Relaxed structures from a DFT study of the aqueous cleavage of the Si-N bond of Si(NHSiH3)2F-NHSiH3 (a cluster model of silicon nitride) by water (helped by HF); 3 further explicit waters

They can include metastable forms and fragments. Learned potentials proposed many of the starting structures.

The reactants' complex (2 F, 21 H, 3 N, 4 O and 4 Si atoms, singlet), relaxed in B3LYP-D4 in a continuum of water:
34
pbc="F F F"
F 0.361 -2.465 -0.988
Si -0.294 -1.365 0.022
N 0.94 -0.387 0.666
Si 2.321 -0.84 1.611
N -1.401 -0.395 -0.856
Si -3.085 -0.782 -1.083
N -1.095 -2.298 1.202
Si -1.643 -1.787 2.766
O 2.863 2.058 -0.428
F 0.123 1.169 -2.785
O 2.584 0.147 -2.381
O -1.325 2.151 0.627
O 0.466 2.86 -1.182
H 3.594 2.664 -0.623
H 2.024 -2.157 2.226
H 2.569 0.166 2.673
H 3.561 -0.969 0.802
H -0.974 0.141 -1.629
H -3.636 0.192 -2.055
H -3.81 -0.664 0.205
H -3.301 -2.157 -1.603
H 1.382 2.657 -0.817
H -0.682 -2.123 3.849
H -2.936 -2.443 3.08
H -1.814 -0.316 2.735
H 2.913 1.346 -1.116
H -1.49 1.266 0.229
H -0.198 2.679 -0.449
H 1.655 0.415 -2.579
H 2.512 -0.733 -1.98
H -2.169 2.625 0.556
H 0.959 0.573 0.318
H 0.28 2.052 -1.987
H -1.254 -3.281 0.972

The products' complex (2 F, 21 H, 3 N, 4 O and 4 Si atoms, singlet), relaxed in B3LYP-D4 in a continuum of water:
34
pbc="F F F"
F 2.945 -0.355 -2.667
Si 1.861 0.234 -1.61
N 2.741 1.28 -0.595
Si 2.265 2.032 0.898
N 0.63 1.072 -2.438
Si 0.496 2.785 -2.708
N -1.449 -0.588 0.159
Si -2.317 0.924 -0.323
O 1.183 -1.044 -0.864
F -0.493 -0.887 2.601
O -1.901 -3.052 2.864
O -2.902 -3.027 0.318
O 1.769 -1.621 1.61
H 3.708 1.449 -0.881
H 0.844 1.689 1.125
H 2.417 3.507 0.829
H 3.084 1.546 2.038
H -0.053 0.504 -2.944
H 0.484 3.524 -1.423
H 1.617 3.323 -3.523
H -0.78 3.019 -3.425
H -1.115 -0.595 1.173
H -1.427 2.058 -0.023
H -3.546 0.957 0.493
H -2.618 0.813 -1.763
H -2.048 -1.443 0.073
H 1.489 -1.324 0.057
H -2.602 -3.124 1.259
H -1.322 -2.238 2.815
H -0.586 -0.766 -0.394
H -1.298 -3.788 3.047
H -3.866 -2.943 0.368
H 1.884 -2.564 1.8
H 0.907 -1.358 2.052

An intermediate (2 F, 21 H, 3 N, 4 O and 4 Si atoms, singlet), relaxed in B3LYP-D4 in a continuum of water:
34
pbc="F F F"
F 0.733 2.044 0.959
Si 0.294 1.219 -0.472
N 1.573 1.936 -1.377
Si 1.925 1.743 -3.059
N 0.753 -0.373 0.395
Si 2.473 -0.912 0.206
N -1.362 1.727 -0.338
Si -2.559 1.598 -1.593
O -1.365 -2.385 0.291
F -0.13 0.241 -1.842
O -2.436 -0.249 1.638
O -0.125 -0.647 3.15
O 0.024 -3.303 2.489
H -2.129 0.441 1.01
H 2.334 0.361 -3.418
H 3.062 2.649 -3.368
H 0.791 2.117 -3.942
H 0.552 -0.283 1.411
H 3.329 0.153 0.759
H 2.603 -2.163 0.984
H 2.712 -1.147 -1.228
H 0.929 -3.507 2.207
H -2.106 2.117 -2.908
H -3.724 2.413 -1.157
H -3.017 0.2 -1.778
H 0.179 -0.389 4.033
H -1.916 -1.678 0.713
H -0.012 -1.628 3.086
H 0.122 -1.132 0.077
H -1.943 -2.848 -0.333
H -1.713 -0.302 2.301
H 2.138 2.625 -0.882
H -0.465 -3.114 1.653
H -1.522 2.478 0.335

An intermediate (2 F, 21 H, 3 N, 4 O and 4 Si atoms, singlet), relaxed in B3LYP-D4 in a continuum of water:
34
pbc="F F F"
F -1.988 -0.189 -0.415
Si -0.287 0.108 -0.494
N -0.499 1.73 0.1
Si -2.026 2.568 0.132
N -0.257 -0.343 -2.155
Si -1.58 -0.953 -3.085
N -0.01 -1.169 0.739
Si -1.334 -1.705 1.789
O 1.597 0.412 -0.582
F 0.857 -3.176 -0.424
O 2.777 1.194 1.614
O 0.389 1.493 2.886
O 2.876 -1.702 -1.51
H 0.301 2.351 -0.029
H -2.922 2.025 1.18
H -1.722 3.984 0.463
H -2.751 2.544 -1.164
H 0.622 -0.256 -2.661
H -2.159 -2.2 -2.521
H -2.691 0.021 -3.247
H -1.047 -1.263 -4.437
H 0.827 -0.977 1.298
H -2.238 -2.594 1.03
H -2.091 -0.582 2.383
H -0.698 -2.481 2.882
H 2.072 0.744 0.248
H 2.142 -0.356 -0.939
H 0.449 -2.312 0.067
H 1.996 1.372 2.198
H 3.23 2.046 1.522
H -0.046 1.602 2.01
H 0.221 2.323 3.358
H 3.724 -1.866 -1.07
H 2.268 -2.394 -1.167

An intermediate (2 F, 21 H, 3 N, 4 O and 4 Si atoms, singlet), relaxed in B3LYP-D4 in a continuum of water:
34
pbc="F F F"
F -0.136 0.677 -1.056
Si 0.582 0.217 0.466
N 0.847 -1.407 -0.138
Si 1.175 -1.781 -1.808
N 1.361 -0.296 2.259
Si 0.948 0.802 3.635
N 1.784 1.445 0.27
Si 1.843 2.639 -0.98
O -0.805 0.511 1.333
F -3.258 1.15 0.307
O -3.432 -0.75 -1.118
O -1.809 -2.579 0.038
O -1.953 0.38 -3.087
H 1.331 -2.048 0.492
H 2.087 -0.803 -2.453
H 1.823 -3.117 -1.831
H -0.067 -1.85 -2.613
H 2.378 -0.417 2.175
H 0.892 2.19 3.144
H -0.329 0.346 4.213
H 2.035 0.665 4.632
H 2.546 1.509 0.941
H 2.057 2.079 -2.338
H 2.997 3.524 -0.669
H 0.622 3.483 -1.033
H -0.903 -2.183 0.049
H 1.009 -1.234 2.491
H -1.607 0.816 0.863
H -2.954 -0.448 -1.935
H -3.367 0.305 -0.319
H -2.044 -2.688 0.973
H -2.849 -1.448 -0.71
H -1.576 -0.222 -3.746
H -1.228 0.536 -2.447

An intermediate (2 F, 21 H, 3 N, 4 O and 4 Si atoms, singlet), relaxed in B3LYP-D4 in a continuum of water:
34
pbc="F F F"
F 0.384 1.284 2.162
Si 0.458 0.065 0.942
N 0.661 1.292 -0.294
Si 1.337 2.865 0.047
N 1.821 -0.66 1.722
Si 2.514 -0.18 3.231
N 0.434 -1.38 -0.44
Si -0.188 -2.997 0.071
O -1.39 -1.057 -2.739
F -1.519 1.561 -3.624
O -1.922 1.979 -1.303
O -3.105 -0.361 -0.634
O -1.105 -0.459 1.302
H 0.913 0.954 -1.224
H 0.346 3.755 0.698
H 2.555 2.818 0.893
H 1.706 3.459 -1.264
H 2.286 -1.453 1.284
H 1.549 -0.239 4.359
H 3.613 -1.14 3.52
H 3.099 1.185 3.216
H 1.38 -1.473 -0.831
H 0.429 -4.001 -0.827
H 0.215 -3.251 1.466
H -1.652 -2.996 -0.096
H -1.395 -0.214 -3.238
H -1.414 -1.762 -3.403
H -1.701 1.784 -2.617
H -2.495 1.211 -1.03
H -1.048 1.777 -0.874
H -0.148 -1.09 -1.249
H -2.651 -0.774 -1.401
H -2.465 -0.482 0.103
H -1.498 -0.021 2.072

An intermediate (2 F, 21 H, 3 N, 4 O and 4 Si atoms, singlet), relaxed in B3LYP-D4 in a continuum of water:
34
pbc="F F F"
F -0.56 -1.431 -1.399
Si 0.5 -0.256 -0.656
N 1.356 -1.539 0.111
Si 0.978 -3.225 0.064
N 0.724 0.491 -2.189
Si 0.088 -0.024 -3.712
N -0.987 0.344 0.314
Si -2.633 -0.288 -0.086
O 1.898 0.622 2.759
F 1.372 3.291 -0.341
O -1.233 3.18 -0.024
O 1.53 0.995 0.148
O -0.578 -0.562 3.042
H 2.17 -1.29 0.669
H 1.975 -3.91 0.93
H 1.072 -3.821 -1.293
H -0.374 -3.533 0.597
H 1.348 1.295 -2.231
H -1.395 0.017 -3.777
H 0.615 0.92 -4.733
H 0.516 -1.393 -4.098
H -0.81 0.129 1.318
H -3.554 0.482 0.782
H -2.925 -0.003 -1.501
H -2.704 -1.717 0.258
H 1.032 0.216 2.998
H 1.696 0.892 1.128
H -0.262 3.351 -0.137
H -1.482 3.647 0.787
H -1.03 1.389 0.269
H 1.943 1.447 3.265
H 1.463 2.102 -0.093
H -0.56 -1.532 3.088
H -1.19 -0.285 3.742
